Relaxed structures: Fm-3m SrO(100) on P-3m1 La2O3(01-11)

6 cells of SrO(100) on 3 of La2O3(01-11), with [01-1] along [1-213]; the film is strained by +4.5% and −1.4% in the plane and −0.6% along its normal. The learned potential PET-MAD placed the film on the substrate, for up to three pairs of terminations. DFT then relaxed up to 6 Å on each side of the interface, with the rest of the substrate held and the rest of the film rigid, and the same atoms of each slab alone.

The strained slab of Fm-3m SrO(100) alone (42 O and 42 Sr atoms), relaxed in r2SCAN+rVV10:
84
Lattice="-1.9621 6.9629 0 -11.7723 0 0 0 0 28.8" pbc="T T F"
Sr -8.248 0.5 6.769
O -2.363 0.496 6.823
O -10.538 1.657 6.823
Sr -4.651 1.66 6.769
O -6.941 2.817 6.823
Sr -1.054 2.821 6.769
Sr -9.229 3.981 6.769
O -3.344 3.978 6.823
O -11.519 5.138 6.823
Sr -5.632 5.142 6.769
O -7.922 6.299 6.823
Sr -2.035 6.302 6.769
O -8.248 0.5 9.265
Sr -2.362 0.499 9.291
Sr -10.538 1.66 9.291
O -4.651 1.66 9.265
Sr -6.94 2.82 9.291
O -1.054 2.821 9.265
O -9.229 3.981 9.265
Sr -3.343 3.981 9.291
Sr -11.519 5.141 9.291
O -5.632 5.142 9.265
Sr -7.921 6.302 9.291
O -2.035 6.302 9.265
Sr -8.248 0.5 11.841
O -2.361 0.5 11.841
O -10.537 1.661 11.841
Sr -4.65 1.661 11.841
O -6.939 2.821 11.841
Sr -1.053 2.821 11.841
Sr -9.229 3.981 11.841
O -3.342 3.981 11.841
O -11.518 5.142 11.841
Sr -5.631 5.142 11.841
O -7.92 6.302 11.841
Sr -2.034 6.302 11.841
O -8.248 0.5 14.4
Sr -2.361 0.5 14.4
Sr -10.537 1.661 14.4
O -4.65 1.661 14.4
Sr -6.939 2.821 14.4
O -1.053 2.821 14.4
O -9.229 3.981 14.4
Sr -3.342 3.981 14.4
Sr -11.518 5.142 14.4
O -5.631 5.142 14.4
Sr -7.92 6.302 14.4
O -2.034 6.302 14.4
Sr -8.248 0.5 16.959
O -2.361 0.5 16.959
O -10.537 1.661 16.959
Sr -4.65 1.661 16.959
O -6.939 2.821 16.959
Sr -1.053 2.821 16.959
Sr -9.229 3.981 16.959
O -3.342 3.981 16.959
O -11.518 5.142 16.959
Sr -5.631 5.142 16.959
O -7.92 6.302 16.959
Sr -2.034 6.302 16.959
O -8.251 0.497 19.522
Sr -2.361 0.503 19.519
Sr -10.536 1.664 19.519
O -4.654 1.658 19.522
Sr -6.939 2.825 19.519
O -1.057 2.818 19.522
O -9.232 3.979 19.522
Sr -3.341 3.985 19.519
Sr -11.517 5.145 19.519
O -5.635 5.139 19.522
Sr -7.92 6.306 19.519
O -2.038 6.3 19.522
Sr -8.248 0.499 22.043
O -2.364 0.492 21.981
O -10.539 1.652 21.981
Sr -4.651 1.659 22.043
O -6.942 2.813 21.981
Sr -1.054 2.82 22.043
Sr -9.229 3.98 22.043
O -3.345 3.973 21.981
O -11.52 5.134 21.981
Sr -5.632 5.141 22.043
O -7.923 6.294 21.981
Sr -2.035 6.301 22.043
